Relaxed surfaces of HgZn2Te3 (Imm2)

Miller indices refer to the conventional cell with roughly a = 4.4 Å, b = 13.3 Å, c = 6.3 Å. A slab's termination, or an adsorbate's site, needn't be the most stable one. Unless it was free, the lattice is the bulk crystal's, which may come from another functional.

A (010) slab (2 Hg, 6 Te and 4 Zn atoms), relaxed in r2SCAN with the first 4 atoms held:
12
Lattice="4.4146 0 0 0 6.2816 0 0 0 25.283" pbc="T T F"
Te 2.207 1.523 11.439
Zn 0 0.038 11.521
Hg 2.207 3.148 13.762
Te 0 4.918 13.762
Te 2.207 1.909 6.932
Hg 0 0.457 7.73
Zn 2.207 3.105 9.266
Te 0 4.611 9.491
Te 2.207 1.478 16.052
Zn 0 6.255 16.068
Zn 2.207 3.579 17.56
Te 0 4.771 18.239

A (100) slab (5 Hg, 15 Te and 10 Zn atoms), relaxed in r2SCAN:
30
Lattice="6.2816 0 0 0 13.2643 0 0 0 23.0891" pbc="T T F"
Te 4.907 6.632 6.822
Te 4.63 2.362 7.004
Te 4.63 10.902 7.004
Hg 5.928 0 7.649
Zn 5.978 4.449 7.704
Zn 5.978 8.815 7.704
Hg 3.343 6.632 9.165
Te 1.893 0 9.307
Zn 3.315 2.246 9.28
Zn 3.315 11.018 9.28
Te 1.655 4.336 9.382
Te 1.655 8.928 9.382
Hg 0.142 0 11.545
Te 4.758 2.324 11.545
Zn 0.128 4.422 11.545
Te 4.956 6.632 11.545
Zn 0.128 8.843 11.545
Te 4.758 10.941 11.545
Te 1.655 4.336 13.707
Te 1.655 8.928 13.707
Te 1.893 0 13.782
Zn 3.315 2.246 13.809
Zn 3.315 11.018 13.809
Hg 3.343 6.632 13.925
Hg 5.928 0 15.44
Zn 5.978 4.449 15.385
Zn 5.978 8.815 15.385
Te 4.63 2.362 16.085
Te 4.63 10.902 16.085
Te 4.907 6.632 16.267

A (010) slab (2 Hg, 6 Te and 4 Zn atoms), relaxed in r2SCAN:
12
Lattice="4.4146 0 0 0 6.2816 0 0 0 25.5381" pbc="T T F"
Te 0 4.667 6.917
Zn 2.207 3.55 7.745
Hg 0 6.16 9.29
Te 2.207 1.666 9.516
Te 0 4.602 11.715
Zn 2.207 3.102 11.758
Te 2.207 1.461 13.823
Zn 0 6.243 13.781
Te 0 4.807 16.022
Hg 2.207 3.019 16.248
Zn 0 0.409 17.793
Te 2.207 1.526 18.621

A (132) slab (5 Hg, 15 Te and 10 Zn atoms), relaxed in r2SCAN with the first 6 atoms held:
30
Lattice="7.663 0 0 0.0315 10.8356 0 0 0 23.355" pbc="T T F"
Te 1.198 4.509 11.56
Te 6.49 0.897 11.672
Zn 6.393 3.557 11.692
Zn 1.242 7.169 11.661
Hg 3.845 10.798 11.655
Te 3.756 7.974 11.795
Te 3.809 8.129 6.972
Te 6.429 0.578 7.122
Te 1.512 4.527 7.095
Hg 6.816 3.243 7.751
Zn 1.644 7.008 7.824
Zn 4.127 10.554 7.82
Hg 5.012 7.204 9.336
Te 2.432 0.948 9.37
Zn 2.499 3.626 9.369
Zn 7.638 10.808 9.402
Te 0.057 8.146 9.508
Te 5.027 4.376 9.575
Te 7.568 8.121 13.747
Te 5.158 4.504 13.857
Zn 7.611 10.777 13.934
Te 2.431 0.796 13.984
Hg 2.414 3.656 14.022
Zn 5.098 7.176 13.978
Zn 6.692 3.278 15.538
Zn 4.215 10.495 15.493
Hg 1.609 6.943 15.614
Te 6.423 0.772 16.149
Te 4.078 8.027 16.252
Te 1.196 4.337 16.471

A (130) slab (10 Hg, 30 Te and 20 Zn atoms), relaxed in r2SCAN:
60
Lattice="6.2816 0 0 0 18.7439 0 0 0 29.9231" pbc="T T F"
Hg 0.086 6.318 8.361
Te 2.003 4.534 8.528
Zn 0.013 12.492 8.542
Te 4.5 1.586 8.594
Te 1.646 10.666 8.595
Te 4.703 14.356 8.557
Zn 0.003 18.662 8.595
Te 4.456 8.077 8.751
Te 1.769 16.982 8.764
Hg 0.078 3.142 10.19
Hg 3.15 12.553 10.194
Zn 3.175 6.245 10.256
Zn 6.28 9.35 10.275
Zn 0.028 15.62 10.308
Zn 3.192 18.685 10.285
Te 1.764 1.543 11.836
Te 1.501 7.698 11.752
Te 4.892 10.985 11.824
Te 4.697 17.11 11.812
Te 4.687 4.752 11.878
Te 1.508 14.114 11.929
Zn 3.197 3.139 13.387
Zn 0.028 6.211 13.378
Hg 3.13 9.373 13.351
Zn 0.025 12.518 13.445
Zn 3.167 15.602 13.378
Hg 0.017 0.021 13.458
Te 1.521 4.584 14.861
Te 4.912 7.826 14.932
Te 4.654 13.996 14.892
Te 1.514 11 15.031
Te 1.771 17.17 14.991
Te 4.662 1.669 15.062
Zn 3.168 0.042 16.545
Zn 0.056 3.114 16.536
Hg 3.158 6.232 16.465
Zn 0.026 9.395 16.546
Zn 3.166 12.479 16.478
Hg 6.271 15.623 16.572
Te 1.546 1.501 18.045
Te 4.648 10.882 17.994
Te 4.904 4.709 18.087
Te 1.556 7.887 18.111
Te 1.751 14.011 18.099
Te 4.642 17.299 18.171
Zn 0.051 6.312 19.638
Zn 3.169 9.377 19.615
Zn 3.139 15.647 19.648
Zn 0.034 0.008 19.667
Hg 3.219 3.111 19.733
Hg 0.009 12.444 19.729
Te 4.91 8.014 21.159
Te 1.316 16.92 21.172
Te 1.359 4.666 21.329
Zn 3.143 6.335 21.328
Te 4.787 14.331 21.328
Te 5.144 1.719 21.395
Te 1.562 10.641 21.366
Zn 3.154 12.504 21.381
Hg 3.227 18.678 21.562
